Relaxed structures: P-3m1 SiTe2(0001) on P-6m2 GaSe(0001)

1 cell of SiTe2(0001) on 1 of GaSe(0001), with [2-1-10] along [11-20]; the film is strained by −0.7% and −0.7% in the plane and +0.9% along its normal. The learned potential PET-MAD placed the film on the substrate, for up to three pairs of terminations. DFT then relaxed up to 6 Å on each side of the interface, with the rest of the substrate held and the rest of the film rigid, and the same atoms of each slab alone.

The interface (8 Ga, 8 Se, 2 Si and 4 Te atoms), relaxed in r2SCAN+rVV10:
22
Lattice="3.7598 0 0 -1.8799 3.2561 0 0 0 56" pbc="T T F"
Se -0.001 0.003 6.989
Ga -0.002 2.173 8.15
Ga 0.001 2.171 10.591
Se 0 0 11.752
Se 1.88 1.085 15.019
Ga 0 0 16.177
Ga 0 0 18.609
Se 1.88 1.085 19.767
Se 0 0 23.034
Ga 0 2.171 24.191
Ga 0 2.171 26.623
Se 0 0 27.78
Se 1.88 1.085 31.047
Ga 3.759 0 32.199
Ga 1.876 3.254 34.627
Se 1.875 1.083 35.781
Te 1.847 3.235 39.183
Si 1.864 1.054 40.794
Te 0 2.129 42.409
Te 1.88 3.188 45.937
Si 1.885 1.018 47.569
Te 0.006 2.1 49.193

The strained slab of P-3m1 SiTe2(0001) alone (2 Si and 4 Te atoms), relaxed in r2SCAN+rVV10:
6
Lattice="3.7598 0 0 -1.8799 3.2561 0 0 0 23.04" pbc="T T F"
Te 1.819 3.203 6.491
Si 1.836 1.022 8.102
Te -0.03 2.099 9.717
Te 1.854 3.183 13.187
Si 1.859 1.013 14.82
Te -0.02 2.096 16.444

The interface (8 Ga, 8 Se, 2 Si and 4 Te atoms), relaxed in r2SCAN+rVV10:
22
Lattice="3.7598 0 0 -1.8799 3.2561 0 0 0 56" pbc="T T F"
Se 1.879 1.089 6.991
Ga 3.757 0.003 8.153
Ga 0.001 0 10.594
Se 1.88 1.085 11.754
Se 0 0 15.021
Ga 0 2.171 16.179
Ga 0 2.171 18.61
Se 0 0 19.767
Se 1.88 1.085 23.034
Ga 0 0 24.192
Ga 0 0 26.624
Se 1.88 1.085 27.782
Se 0 0 31.049
Ga -0.001 2.171 32.202
Ga -0.008 2.176 34.63
Se 3.752 0.006 35.785
Te -0.004 2.211 39.185
Si 0.013 0.031 40.795
Te 1.909 1.108 42.411
Te 0.058 2.184 45.937
Si 0.062 0.014 47.569
Te 1.943 1.096 49.193
